Relaxed crystal structures

BaAg2P2 (I4/mmm), relaxed in r2SCAN:
{"group": "I4/mmm", "cell": {"a": 4.529, "c": 10.426}, "sites": [["Ba", "2a", 0, 0, 0], ["Ag", "4d", 0, 0.5, 0.25], ["P", "4e", 0, 0, 0.39]]}
